Relaxed surfaces of MnSiO3 (P-1)

Miller indices refer to the conventional cell with roughly a = 6.7 Å, b = 7.6 Å, c = 11.9 Å, alpha = 105.7°, beta = 92.5°, gamma = 94.3°. A slab's termination, or an adsorbate's site, needn't be the most stable one. Unless it was free, the lattice is the bulk crystal's, which may come from another functional.

A (01-1) slab (20 Mn, 60 O and 20 Si atoms, net moment 20 μB), relaxed in r2SCAN+U:
100
Lattice="6.7058 0 0 1.0618 12.2143 0 0 0 29.5541" pbc="T T F"
O 2.997 10.459 7.07
Mn 1.087 10.399 7.628
O 5.682 10.341 8.03
O 1.484 4.97 8.051
Si 4.062 10.325 8.22
O 4.233 4.475 8.688
Mn 6.287 5.002 8.671
O 1.274 8.609 8.759
Si 2.735 5.023 9.02
O 3.888 8.856 9.037
O 1.195 11.893 9.062
Mn 6.028 8.45 9.397
O 3.817 11.5 9.406
Si 2.526 8.108 9.637
O 2.91 6.532 9.654
Mn 6.044 11.68 9.939
Si 1.39 0.034 10.013
O 1.769 1.621 10.048
O 6.494 3.424 9.975
O 6.28 6.543 10.169
Mn 4.51 3.096 10.354
O 2.408 4.072 10.39
Si 1.169 3.01 10.68
O 6.009 9.875 10.931
O 4.775 1.084 11.132
O 2.348 8.408 11.221
O 2.123 11.811 11.53
Si 6.003 6.405 11.745
O 4.953 5.169 12.006
O 5.173 7.75 12.237
O 0.971 2.912 12.275
Mn 2.653 6.721 12.392
Si 5.616 9.327 12.383
Mn 2.035 9.986 12.438
Si 4.554 1.266 12.72
O 4.152 2.851 12.738
O 0.569 6.252 12.741
O 4.303 10.079 13.008
Mn 1.066 1.073 13.162
O 3.231 0.466 13.27
Si 4.37 4.355 13.332
O 6.88 9.516 13.387
O 2.949 5.024 13.625
O 5.745 0.87 13.733
Mn 0.94 4.335 13.843
Si 4.042 11.277 14.119
O 2.621 7.867 14.197
O 2.444 11.294 14.31
O 5.475 4.295 14.505
Mn 7.231 7.736 14.599
Mn 7.131 11.226 14.954
O 1.112 2.439 15.051
O 5.213 7.659 15.242
Si 3.614 7.678 15.434
O 5.036 11.088 15.356
Mn 5.646 2.4 15.713
O 0.843 5.872 15.819
O 3.639 1.713 15.93
Si 2.218 2.382 16.224
O 7.483 9.441 16.164
O 3.36 6.274 16.282
Mn 5.522 5.662 16.399
O 3.353 8.874 16.547
O 6.026 0.483 16.813
O 2.439 3.888 16.811
Si 2.036 5.474 16.829
Mn 5.627 8.963 17.118
Mn 3.941 0.017 17.161
Si 2.04 9.626 17.172
O 5.622 3.823 17.282
O 2.485 11.203 17.321
O 1.637 1.573 17.552
Si 0.591 0.333 17.812
O 5.531 7.139 18.021
O 5.306 10.54 18.331
O 1.815 5.653 18.418
O 1.641 9.076 18.622
Si 5.423 3.728 18.878
O 4.178 2.672 19.166
Mn 2.084 3.648 19.197
O 0.309 0.194 19.386
O 4.824 5.119 19.507
Si 5.202 6.705 19.54
O 6.801 3.311 19.585
Mn 1.611 7.266 19.618
O 3.676 0.209 19.883
Si 5.12 10.848 19.911
O 3.837 7.455 20.143
Mn 1.612 10.502 20.163
Si 3.846 1.714 20.529
O 6.457 7.063 20.491
O 3.76 10.101 20.513
O 6.37 10.354 20.797
Mn 0.295 1.73 20.889
O 2.346 2.258 20.859
Si 3.589 8.631 21.328
O 5.095 1.761 21.501
O 1.97 8.611 21.515
Mn 6.56 8.566 21.916
O 4.653 8.498 22.479

A (1-11) slab (30 Mn, 90 O and 30 Si atoms, net moment 30 μB), relaxed in r2SCAN+U:
150
Lattice="9.7724 0 0 2.7528 11.9473 0 0 0 30.8568" pbc="T T F"
O 2.806 9.884 7.233
Mn 11.141 8.289 7.651
O 9.777 6.911 7.777
O 5.379 9.287 8.294
Mn 11.549 11.359 8.253
Si 3.852 9.541 8.436
O 1.971 3.472 8.576
O 10.38 9.838 8.797
O 7.289 6.897 8.984
O 8.57 1.177 9.097
Si 8.898 6.706 9.084
O 3.034 8.224 9.074
Mn 10.207 2.514 9.265
Mn 5.854 5.555 9.478
O 3.536 10.826 9.504
O 4.442 4.112 9.729
Si 2.827 4.224 9.698
O 9.11 5.242 9.841
O 2.506 5.835 9.807
Mn 6.536 8.745 9.85
O 8.085 10.14 9.975
Si 9.518 9.449 10.101
O 9.458 7.806 10.224
O 6.111 1.658 10.305
Si 3.261 7.182 10.325
Si 7.69 1.559 10.435
O 4.865 7.094 10.542
Mn 4.747 0.069 10.738
O 1.489 1.111 10.727
O 8.533 2.94 10.788
Si 4.232 11.391 10.89
O 5.737 10.83 11.022
O 2.176 3.619 11.114
Si 8.388 4.544 11.152
O 6.814 4.901 11.258
O 10.293 9.96 11.468
O 2.456 7.645 11.633
O 8.039 0.561 11.698
Mn 5.23 3.322 11.673
Si 2.204 2.169 11.848
O 3.734 1.686 12.031
Mn 10.658 6.372 12.074
O 7.217 8.295 12.138
O 3.412 11.01 12.21
O 9.274 4.873 12.435
Si 9.989 11.254 12.45
Mn 5.692 6.6 12.47
O 8.417 11.484 12.589
O 4.35 5.024 12.772
Mn 2.373 9.322 12.769
Mn 6.034 9.923 12.952
O 1.27 2.226 13.144
Mn 9.608 0.741 13.442
O 6.126 2.322 13.35
O 9.668 7.699 13.368
Si 8.091 7.949 13.451
O 4.858 8.32 13.565
O 10.883 11.004 13.764
Mn 4.649 0.892 13.852
O 1.854 5.516 13.852
O 7.281 6.625 14.048
Si 3.422 5.146 14.072
Mn 10.112 3.908 14.152
O 5.807 11.489 14.204
O 8.573 2.342 14.619
Si 6.986 2.693 14.648
O 7.78 9.141 14.554
O 2.572 8.567 14.75
Si 4.073 7.949 14.916
O 3.533 3.779 14.957
O 6.785 4.271 14.995
O 4.05 6.312 15.077
Mn 10.734 7.156 15.139
O 0.624 0.148 15.326
Si 7.544 5.664 15.359
Si 2.229 0.029 15.492
O 9.149 5.544 15.522
Mn 11.565 10.482 15.715
O 8.483 11.33 15.774
O 2.987 1.422 15.855
O 6.245 1.916 15.896
Si 8.455 9.693 15.937
O 9.955 9.071 16.104
Si 2.789 3 16.204
O 1.202 3.353 16.23
O 4.749 8.501 16.298
O 6.721 6.151 16.649
Mn 9.435 1.789 16.698
Si 6.355 0.548 16.782
O 5.245 11.018 16.805
O 7.924 0.179 17.004
Mn 5.127 4.796 17
O 1.646 6.632 17.087
O 7.666 9.326 17.286
Mn 9.942 4.955 17.406
Si 4.437 9.692 17.403
O 3.647 3.37 17.502
O 2.86 9.941 17.485
O 8.507 3.471 17.708
Mn 6.5 7.717 17.901
O 5.425 0.67 18.079
Mn 10.162 8.318 18.085
O 4.113 6.152 18.261
O 0.498 0.823 18.418
Si 2.541 6.384 18.402
Mn 6.836 11.042 18.384
O 9.114 6.633 18.641
O 5.311 9.344 18.714
O 6.045 4.011 18.822
Mn 11.641 11.267 18.783
Si 7.575 3.527 19.005
Mn 4.544 2.373 19.179
O 1.737 5.133 19.157
O 10.07 9.993 19.223
O 2.237 7.682 19.378
O 2.961 0.795 19.592
Si 1.386 1.151 19.7
O 7.602 2.077 19.737
O 6.793 6.814 19.833
Si 8.298 6.252 19.964
O 1.24 2.755 20.067
O 8.289 4.585 20.127
Mn 5.029 5.621 20.113
O 7.662 10.549 20.314
Si 2.085 4.135 20.42
O 3.664 4.033 20.547
Si 9.265 10.458 20.531
O 3.073 9.834 20.623
Si 3.011 8.192 20.745
O 4.441 7.496 20.874
O 0.666 0.45 21.011
Mn 5.993 8.887 20.999
O 10.023 11.807 21.043
O 5.335 1.585 21.12
Si 6.95 1.471 21.153
O 8.995 6.817 21.349
Mn 3.921 0.145 21.375
Mn 9.341 3.183 21.591
O 1.206 4.519 21.758
O 9.491 9.419 21.784
Si 3.634 10.932 21.766
O 5.242 10.742 21.864
O 2.146 7.803 22.046
O 7.805 2.223 22.275
Si 8.674 8.099 22.421
Mn 10.758 6.288 22.601
O 7.147 8.35 22.558
O 2.754 10.723 23.072
Mn 11.164 9.344 23.199
O 9.717 7.756 23.624
